Relaxed surfaces of Hg11Te12 (P-42m)

Miller indices refer to the conventional cell with roughly a = 6.5 Å, c = 19.3 Å. A slab's termination, or an adsorbate's site, needn't be the most stable one. Unless it was free, the lattice is the bulk crystal's, which may come from another functional.

A (001) slab with Hg beyond the crystal's formula (12 Hg and 12 Te atoms), relaxed in r2SCAN+rVV10:
24
Lattice="6.3927 0 0 0 6.3927 0 0 0 33.4972" pbc="T T F"
Hg 3.196 3.196 8.139
Te 1.336 1.336 8.286
Te 5.056 5.056 8.286
Hg 3.196 0 10.02
Hg 0 3.196 10.02
Te 4.732 1.661 11.72
Te 1.661 4.732 11.72
Hg 0 0 13.229
Hg 3.196 3.196 13.553
Te 1.547 1.547 15.068
Te 4.845 4.845 15.068
Hg 3.196 0 16.749
Hg 0 3.196 16.749
Te 4.845 1.547 18.429
Te 1.547 4.845 18.429
Hg 3.196 3.196 19.944
Hg 0 0 20.269
Te 1.661 1.661 21.777
Te 4.732 4.732 21.777
Hg 3.196 0 23.477
Hg 0 3.196 23.477
Te 5.056 1.336 25.211
Te 1.336 5.056 25.211
Hg 3.196 3.196 25.358

A (001) slab (22 Hg and 24 Te atoms), relaxed in r2SCAN+rVV10:
46
Lattice="9.0407 0 0 0 9.0407 0 0 0 33.4972" pbc="T T F"
Hg 4.52 0 8.188
Te 1.898 0 8.394
Te 7.143 0 8.394
Te 3.137 4.52 8.443
Te 5.904 4.52 8.443
Hg 2.404 2.277 10.095
Hg 6.637 2.277 10.095
Hg 2.404 6.764 10.095
Hg 6.637 6.764 10.095
Te 0 2.533 11.619
Te 0 6.508 11.619
Te 4.52 2.017 11.941
Te 4.52 7.024 11.941
Hg 0 0 12.671
Hg 4.52 4.52 13.067
Hg 0 4.52 13.754
Hg 4.52 0 14.153
Te 1.96 0 14.998
Te 7.081 0 14.998
Te 2.384 4.52 15.114
Te 6.656 4.52 15.114
Hg 2.218 2.218 16.749
Hg 6.822 2.218 16.749
Hg 2.218 6.822 16.749
Hg 6.822 6.822 16.749
Te 4.52 2.384 18.383
Te 4.52 6.656 18.383
Te 0 1.96 18.499
Te 0 7.081 18.499
Hg 0 4.52 19.344
Hg 4.52 0 19.743
Hg 4.52 4.52 20.431
Hg 0 0 20.827
Te 2.017 4.52 21.556
Te 7.024 4.52 21.556
Te 2.533 0 21.878
Te 6.508 0 21.878
Hg 2.277 2.404 23.402
Hg 6.764 2.404 23.402
Hg 2.277 6.637 23.402
Hg 6.764 6.637 23.402
Te 0 1.898 25.103
Te 4.52 3.137 25.054
Te 4.52 5.904 25.054
Te 0 7.143 25.103
Hg 0 4.52 25.309

A (001) slab with Te2 beyond the crystal's formula (22 Hg and 26 Te atoms), relaxed in r2SCAN+rVV10:
48
Lattice="9.0407 0 0 0 9.0407 0 0 0 36.0305" pbc="T T F"
Te 4.566 4.404 8.249
Hg 4.564 0.003 9.278
Te 1.939 9.013 9.471
Te 7.19 9.013 9.466
Te 2.243 4.481 9.701
Te 6.887 4.48 9.703
Hg 2.271 2.127 11.304
Hg 6.862 2.123 11.305
Hg 2.306 6.863 11.286
Hg 6.832 6.865 11.284
Te 4.566 2.136 12.945
Te 0.045 2.234 13.04
Te 0.046 6.688 12.995
Te 4.569 6.807 12.957
Hg 4.574 4.461 14.504
Hg 0.047 8.96 14.623
Hg 4.562 8.998 14.748
Hg 0.038 4.479 14.764
Te 2.37 4.479 16.301
Te 6.761 4.479 16.319
Te 2.284 8.993 16.365
Te 6.846 8.993 16.361
Hg 2.315 2.24 18.006
Hg 6.813 2.228 18.015
Hg 2.327 6.713 18.015
Hg 6.801 6.726 18.025
Te 0.048 2.195 19.67
Te 4.561 2.28 19.712
Te 4.561 6.67 19.729
Te 0.048 6.757 19.665
Hg 0.043 4.479 21.283
Hg 4.562 9.002 21.267
Hg 0.081 8.993 21.408
Hg 4.58 4.466 21.527
Te 2.353 8.995 23.036
Te 6.807 8.996 22.99
Te 2.234 4.472 23.074
Te 6.905 4.475 23.085
Hg 2.176 2.209 24.747
Hg 6.918 2.179 24.725
Hg 2.177 6.734 24.744
Hg 6.913 6.77 24.726
Te 4.561 2.154 26.328
Te 4.559 6.798 26.33
Te 0.027 1.85 26.564
Te 0.028 7.102 26.56
Hg 9.038 4.476 26.752
Te 4.637 4.475 27.781

A (001) slab with Hg9Te8 beyond the crystal's formula (42 Hg and 44 Te atoms), relaxed in r2SCAN+rVV10:
86
Lattice="6.3927 0 0 0 12.7854 0 0 0 52.7343" pbc="T T F"
Hg 3.196 9.589 8.242
Te 4.994 7.69 8.412
Te 1.399 11.488 8.412
Hg 0 9.589 10.043
Hg 3.625 6.701 10.728
Hg 2.768 12.477 10.728
Te 1.321 1.857 11.562
Te 5.072 4.536 11.562
Te 1.479 7.963 11.855
Te 4.914 11.215 11.855
Hg 3.196 3.196 13.151
Hg 3.196 9.589 13.385
Hg 0.189 0.296 13.557
Hg 6.204 6.096 13.557
Te 4.661 1.637 15.073
Te 1.731 4.755 15.073
Te 4.76 7.956 15.079
Te 1.633 11.222 15.079
Hg 0 3.196 16.634
Hg 0 9.589 16.681
Hg 3.188 6.407 16.863
Hg 3.204 12.771 16.863
Te 1.493 1.564 18.419
Te 4.899 4.829 18.419
Te 1.5 7.961 18.44
Te 4.893 11.217 18.44
Hg 3.196 3.196 19.906
Hg 3.196 9.589 19.944
Hg 0.012 0.015 20.321
Hg 6.381 6.378 20.321
Te 4.708 1.669 21.764
Te 1.685 4.724 21.764
Te 4.718 8.056 21.776
Te 1.675 11.122 21.776
Hg 3.198 0.005 23.513
Hg 0 3.196 23.478
Hg 3.194 6.388 23.513
Hg 0 9.589 23.494
Te 1.384 1.397 25.104
Te 5.008 4.996 25.104
Te 1.39 7.787 25.107
Te 5.003 11.392 25.107
Hg 3.196 3.196 26.361
Hg 3.196 9.589 26.373
Te 5.003 1.394 27.627
Te 1.39 4.999 27.627
Te 5.008 7.79 27.631
Te 1.384 11.389 27.631
Hg 0 3.196 29.24
Hg 3.194 6.398 29.221
Hg 3.198 12.781 29.221
Hg 0 9.589 29.256
Te 1.675 1.663 30.958
Te 4.718 4.73 30.958
Te 1.685 8.062 30.97
Te 4.708 11.116 30.97
Hg 6.381 6.407 32.414
Hg 0.012 12.771 32.414
Hg 3.196 3.196 32.791
Hg 3.196 9.589 32.829
Te 4.893 1.569 34.295
Te 1.5 4.824 34.295
Te 4.899 7.957 34.316
Te 1.493 11.221 34.316
Hg 3.204 0.014 35.871
Hg 3.188 6.378 35.871
Hg 0 3.196 36.054
Hg 0 9.589 36.1
Te 1.633 1.564 37.655
Te 4.76 4.829 37.655
Te 1.731 8.03 37.661
Te 4.661 11.148 37.661
Hg 6.204 6.689 39.178
Hg 0.189 12.489 39.178
Hg 3.196 3.196 39.35
Hg 3.196 9.589 39.584
Te 4.914 1.57 40.879
Te 1.479 4.823 40.879
Te 5.072 8.249 41.172
Te 1.321 10.929 41.172
Hg 2.768 0.308 42.006
Hg 3.625 6.084 42.006
Hg 0 3.196 42.691
Te 1.399 1.298 44.322
Te 4.994 5.095 44.322
Hg 3.196 3.196 44.493

A (001) slab with Hg8Te8 beyond the crystal's formula (19 Hg and 20 Te atoms), relaxed in r2SCAN+rVV10:
39
Lattice="6.3927 0 0 0 6.3927 0 0 0 46.9995" pbc="T T F"
Hg 3.196 0 8.629
Te 5.066 1.851 8.78
Te 1.326 4.542 8.78
Hg 0 0 10.54
Hg 3.196 3.196 10.489
Te 1.681 1.539 12.213
Te 4.711 4.853 12.213
Hg 0 3.196 13.701
Hg 3.196 0 14.075
Te 4.912 1.606 15.557
Te 1.481 4.787 15.557
Hg 3.196 3.196 17.085
Hg 0 0 17.415
Te 1.675 1.651 18.902
Te 4.718 4.742 18.902
Hg 0 3.196 20.607
Hg 3.196 0 20.653
Te 5.008 1.399 22.238
Te 1.385 4.993 22.238
Hg 3.196 3.196 23.5
Te 1.385 1.399 24.762
Te 5.008 4.993 24.762
Hg 3.196 0 26.347
Hg 0 3.196 26.393
Te 4.718 1.651 28.098
Te 1.675 4.742 28.098
Hg 0 0 29.585
Hg 3.196 3.196 29.915
Te 1.481 1.606 31.443
Te 4.912 4.787 31.443
Hg 3.196 0 32.925
Hg 0 3.196 33.298
Te 4.711 1.539 34.786
Te 1.681 4.853 34.786
Hg 0 0 36.459
Hg 3.196 3.196 36.511
Te 1.326 1.851 38.22
Te 5.066 4.542 38.22
Hg 3.196 0 38.371

A (001) slab with Hg7Te8 beyond the crystal's formula (40 Hg and 44 Te atoms), relaxed in r2SCAN+rVV10:
84
Lattice="6.3927 0 0 0 12.7854 0 0 0 50.201" pbc="T T F"
Te 5.418 0.982 7.341
Te 0.974 11.803 7.341
Hg 3.196 0 8.926
Hg 6.063 2.723 9.488
Hg 0.33 10.062 9.488
Te 4.58 4.909 10.173
Te 1.812 7.877 10.173
Te 1.847 1.665 10.774
Te 4.546 11.121 10.774
Hg 0 6.393 11.734
Hg 0 0 12.087
Hg 3.497 3.589 12.366
Hg 2.896 9.197 12.366
Te 4.875 1.66 13.843
Te 1.494 4.914 13.758
Te 4.899 7.871 13.758
Te 1.518 11.125 13.843
Hg 3.196 0 15.361
Hg 3.196 6.393 15.45
Hg 0.086 3.241 15.562
Hg 6.307 9.545 15.562
Te 1.607 1.528 17.149
Te 4.785 11.258 17.149
Te 4.824 4.85 17.162
Te 1.569 7.936 17.162
Hg 3.22 3.179 18.728
Hg 3.172 9.606 18.728
Hg 0 0 18.958
Hg 0 6.393 18.989
Te 4.76 1.644 20.511
Te 1.653 4.73 20.494
Te 4.74 8.056 20.494
Te 1.633 11.141 20.511
Hg 3.196 0 22.229
Hg 0.008 3.202 22.242
Hg 3.196 6.393 22.212
Hg 6.384 9.583 22.242
Te 1.398 1.395 23.842
Te 4.997 5.006 23.833
Te 1.396 7.779 23.833
Te 4.994 11.391 23.842
Hg 3.196 3.205 25.101
Hg 3.196 9.581 25.101
Te 4.994 1.395 26.359
Te 1.396 5.006 26.368
Te 4.997 7.779 26.368
Te 1.398 11.391 26.359
Hg 3.196 0 27.972
Hg 6.384 3.202 27.959
Hg 3.196 6.393 27.989
Hg 0.008 9.583 27.959
Te 1.633 1.644 29.69
Te 4.74 4.73 29.707
Te 1.653 8.056 29.707
Te 4.76 11.141 29.69
Hg 0 0 31.244
Hg 0 6.393 31.212
Hg 3.172 3.179 31.473
Hg 3.22 9.606 31.473
Te 1.569 4.85 33.039
Te 4.824 7.936 33.039
Te 4.785 1.528 33.052
Te 1.607 11.258 33.052
Hg 6.307 3.241 34.639
Hg 0.086 9.545 34.639
Hg 3.196 0 34.84
Hg 3.196 6.393 34.751
Te 1.518 1.66 36.358
Te 4.899 4.914 36.443
Te 1.494 7.871 36.443
Te 4.875 11.125 36.358
Hg 2.896 3.589 37.835
Hg 3.497 9.197 37.835
Hg 0 0 38.114
Hg 0 6.393 38.467
Te 4.546 1.665 39.427
Te 1.847 11.121 39.427
Te 1.812 4.909 40.028
Te 4.58 7.877 40.028
Hg 0.33 2.723 40.713
Hg 6.063 10.062 40.713
Hg 3.196 0 41.275
Te 0.974 0.982 42.86
Te 5.418 11.803 42.86

A (001) slab with Hg4 beyond the crystal's formula (26 Hg and 24 Te atoms), relaxed in r2SCAN+rVV10:
50
Lattice="6.3927 0 0 0 12.7854 0 0 0 39.232" pbc="T T F"
Hg 3.196 0 8.316
Hg 3.2 3.192 10.985
Hg 3.193 9.594 10.985
Te 1.335 5.046 11.141
Te 5.057 7.739 11.141
Te 5.086 1.356 11.164
Te 1.307 11.429 11.164
Hg 3.196 0 12.852
Hg 0.013 3.208 12.916
Hg 3.196 6.393 12.862
Hg 6.38 9.578 12.916
Te 1.678 1.654 14.586
Te 4.726 4.744 14.586
Te 1.666 8.041 14.586
Te 4.715 11.132 14.586
Hg 0 0 16.085
Hg 0 6.393 16.105
Hg 3.204 3.196 16.42
Hg 3.189 9.59 16.42
Te 4.85 1.544 17.934
Te 1.549 4.841 17.936
Te 4.843 7.944 17.936
Te 1.543 11.241 17.934
Hg 3.196 0 19.616
Hg 0 3.193 19.616
Hg 3.196 6.393 19.616
Hg 0 9.592 19.616
Te 1.543 1.544 21.298
Te 4.843 4.841 21.296
Te 1.549 7.944 21.296
Te 4.85 11.241 21.298
Hg 3.189 3.196 22.812
Hg 3.204 9.59 22.812
Hg 0 0 23.147
Hg 0 6.393 23.127
Te 4.715 1.654 24.646
Te 1.666 4.744 24.646
Te 4.726 8.041 24.646
Te 1.678 11.132 24.646
Hg 6.38 3.208 26.316
Hg 0.013 9.578 26.316
Hg 3.196 0 26.38
Hg 3.196 6.393 26.37
Te 1.307 1.356 28.068
Te 5.057 5.046 28.09
Te 1.335 7.739 28.09
Te 5.086 11.429 28.068
Hg 3.193 3.192 28.247
Hg 3.2 9.594 28.247
Hg 3.196 0 30.916

A (001) slab with Hg11Te10 beyond the crystal's formula (44 Hg and 46 Te atoms), relaxed in r2SCAN+rVV10:
90
Lattice="6.3927 0 0 0 12.7854 0 0 0 52.7343" pbc="T T F"
Te 1.783 4.524 8.139
Hg 3.132 9.491 8.151
Te 5.05 7.692 8.295
Te 1.3 11.38 8.299
Hg 3.008 6.295 9.828
Hg 0.012 4.383 10.061
Hg 6.189 9.552 10.074
Hg 2.65 12.335 10.516
Te 1.347 1.752 11.611
Te 1.589 7.988 11.664
Te 4.853 11.314 11.81
Te 4.609 4.975 11.943
Hg 3.343 2.758 13.22
Hg 3.378 9.429 13.262
Hg 0.142 6.418 13.537
Hg 0.287 0.198 13.645
Te 1.745 4.652 14.975
Te 1.677 11.03 15.029
Te 4.819 7.971 15.148
Te 4.787 1.54 15.218
Hg 6.359 3.402 16.711
Hg 3.099 6.338 16.739
Hg 6.315 9.702 16.796
Hg 3.064 12.666 16.819
Te 1.479 1.593 18.375
Te 1.518 7.962 18.395
Te 4.834 4.919 18.467
Te 4.845 11.307 18.511
Hg 3.249 3.114 19.89
Hg 3.246 9.511 19.931
Hg 0.067 6.432 20.328
Hg 0.088 0.085 20.353
Te 1.707 4.698 21.735
Te 1.697 11.1 21.747
Te 4.732 1.676 21.803
Te 4.747 8.047 21.804
Hg 0.034 3.233 23.498
Hg 3.187 6.352 23.5
Hg 0.025 9.617 23.502
Hg 3.19 12.756 23.503
Te 1.403 1.402 25.099
Te 5.019 5.011 25.118
Te 1.409 7.792 25.097
Te 5.017 11.405 25.115
Hg 3.215 3.196 26.366
Hg 3.215 9.59 26.369
Te 5.017 1.381 27.619
Te 1.409 4.994 27.638
Te 5.019 7.774 27.617
Te 1.403 11.384 27.636
Hg 3.19 0.029 29.232
Hg 0.025 3.169 29.232
Hg 3.187 6.433 29.235
Hg 0.034 9.552 29.236
Te 4.747 4.739 30.931
Te 4.732 11.109 30.932
Te 1.697 1.686 30.987
Te 1.707 8.087 31
Hg 0.067 6.353 32.407
Hg 0.088 12.701 32.381
Hg 3.246 3.274 32.803
Hg 3.249 9.672 32.845
Te 4.845 1.479 34.223
Te 1.518 4.824 34.34
Te 4.834 7.867 34.268
Te 1.479 11.193 34.36
Hg 3.064 0.119 35.915
Hg 6.315 3.084 35.938
Hg 3.099 6.448 35.996
Hg 6.359 9.383 36.023
Te 4.787 11.245 37.516
Te 4.819 4.814 37.586
Te 1.677 1.755 37.705
Te 1.745 8.134 37.76
Hg 0.287 12.587 39.09
Hg 0.142 6.367 39.197
Hg 3.378 3.356 39.472
Hg 3.343 10.027 39.515
Te 4.609 7.81 40.792
Te 4.853 1.471 40.925
Te 1.589 4.797 41.071
Te 1.347 11.034 41.124
Hg 2.65 0.451 42.218
Hg 6.189 3.233 42.66
Hg 0.012 8.402 42.674
Hg 3.008 6.49 42.907
Te 1.3 1.405 44.435
Te 5.05 5.093 44.439
Hg 3.132 3.295 44.584
Te 1.783 8.261 44.596

A (001) slab with Hg10Te12 beyond the crystal's formula (21 Hg and 24 Te atoms), relaxed in r2SCAN+rVV10:
45
Lattice="6.3927 0 0 0 6.3927 0 0 0 50.201" pbc="T T F"
Te 0.981 0.981 7.27
Te 5.411 5.411 7.27
Hg 3.196 0 8.879
Hg 0 3.196 8.879
Te 4.536 1.857 10.582
Te 1.857 4.536 10.582
Hg 0 0 11.304
Hg 3.196 3.196 13.024
Te 1.371 1.371 13.782
Te 5.022 5.022 13.782
Hg 3.196 0 15.474
Hg 0 3.196 15.474
Te 4.784 1.609 17.156
Te 1.609 4.784 17.156
Hg 0 0 18.85
Hg 3.196 3.196 18.841
Te 1.609 1.609 20.503
Te 4.784 4.784 20.503
Hg 3.196 0 22.229
Hg 0 3.196 22.229
Te 4.995 1.398 23.838
Te 1.398 4.995 23.838
Hg 3.196 3.196 25.101
Te 1.398 1.398 26.363
Te 4.995 4.995 26.363
Hg 3.196 0 27.972
Hg 0 3.196 27.972
Te 4.784 1.609 29.698
Te 1.609 4.784 29.698
Hg 0 0 31.351
Hg 3.196 3.196 31.36
Te 1.609 1.609 33.045
Te 4.784 4.784 33.045
Hg 3.196 0 34.727
Hg 0 3.196 34.727
Te 5.022 1.371 36.419
Te 1.371 5.022 36.419
Hg 3.196 3.196 37.177
Hg 0 0 38.897
Te 1.857 1.857 39.619
Te 4.536 4.536 39.619
Hg 3.196 0 41.322
Hg 0 3.196 41.322
Te 5.411 0.981 42.931
Te 0.981 5.411 42.931

A (001) slab with Hg9Te12 beyond the crystal's formula (42 Hg and 48 Te atoms), relaxed in r2SCAN+rVV10:
90
Lattice="9.0407 0 0 0 9.0407 0 0 0 52.7343" pbc="T T F"
Te 7.306 8.753 8.119
Hg 4.695 0.07 8.325
Te 2.046 8.79 8.314
Te 2.608 4.198 8.652
Te 4.954 3.147 9.611
Hg 1.279 1.906 9.881
Hg 2.315 6.659 10.173
Hg 7.069 7.324 10.375
Te 8.262 2.127 11.661
Te 4.709 6.582 11.74
Te 3.912 2.152 11.973
Te 0.162 6.551 11.969
Hg 0.104 9.024 13.298
Hg 0.26 3.937 13.413
Hg 4.752 8.725 13.466
Hg 4.682 4.322 13.595
Te 2.354 0.242 14.977
Te 6.957 4.615 15.121
Te 2.279 4.673 15.133
Te 6.901 0.099 15.155
Hg 2.045 7.12 16.701
Hg 6.659 2.444 16.803
Hg 2.236 2.464 16.842
Hg 6.641 6.904 16.804
Te 8.994 2.124 18.421
Te 4.349 6.616 18.355
Te 4.48 2.234 18.511
Te 8.949 6.839 18.462
Hg 0.059 4.433 19.936
Hg 4.535 8.838 19.982
Hg 4.509 4.444 20.298
Hg 0.006 8.989 20.329
Te 6.879 4.618 21.729
Te 2.355 0.062 21.79
Te 6.675 0.067 21.784
Te 2.166 4.599 21.793
Hg 2.226 2.348 23.513
Hg 6.753 2.402 23.473
Hg 2.23 6.884 23.536
Hg 6.754 6.858 23.507
Te 8.996 1.977 25.082
Te 4.501 2.574 25.11
Te 4.503 6.503 25.111
Te 9.005 7.074 25.138
Hg 4.534 0.015 26.362
Hg 9.025 4.506 26.372
Te 1.967 0.035 27.596
Te 2.537 4.538 27.623
Te 6.466 4.539 27.624
Te 7.064 0.045 27.652
Hg 2.183 2.287 29.227
Hg 2.157 6.811 29.198
Hg 6.692 6.815 29.221
Hg 6.639 2.288 29.262
Te 8.973 2.365 30.95
Te 8.978 6.686 30.944
Te 4.442 6.875 30.941
Te 4.422 2.161 31.005
Hg 4.597 4.531 32.437
Hg 0.051 9.035 32.405
Hg 0.203 4.506 32.753
Hg 4.608 8.981 32.798
Te 6.806 4.561 34.224
Te 6.917 0.046 34.313
Te 2.202 0.092 34.272
Te 2.425 4.692 34.379
Hg 2.137 2.4 35.931
Hg 6.597 2.382 35.931
Hg 6.577 6.804 35.893
Hg 1.921 6.996 36.033
Te 4.426 2.084 37.613
Te 8.942 2.139 37.58
Te 4.368 6.762 37.601
Te 8.799 6.687 37.757
Hg 4.719 4.359 39.139
Hg 0.316 4.289 39.268
Hg 5.103 8.781 39.321
Hg 0.017 8.937 39.436
Te 6.888 5.129 40.761
Te 2.49 8.879 40.765
Te 2.458 4.332 40.994
Te 6.914 0.779 41.073
Hg 1.717 1.972 42.359
Hg 2.381 6.726 42.561
Hg 7.135 7.762 42.853
Te 5.894 4.086 43.124
Te 4.843 6.432 44.083
Hg 8.971 4.345 44.41
Te 0.251 6.994 44.42
Te 0.288 1.735 44.616
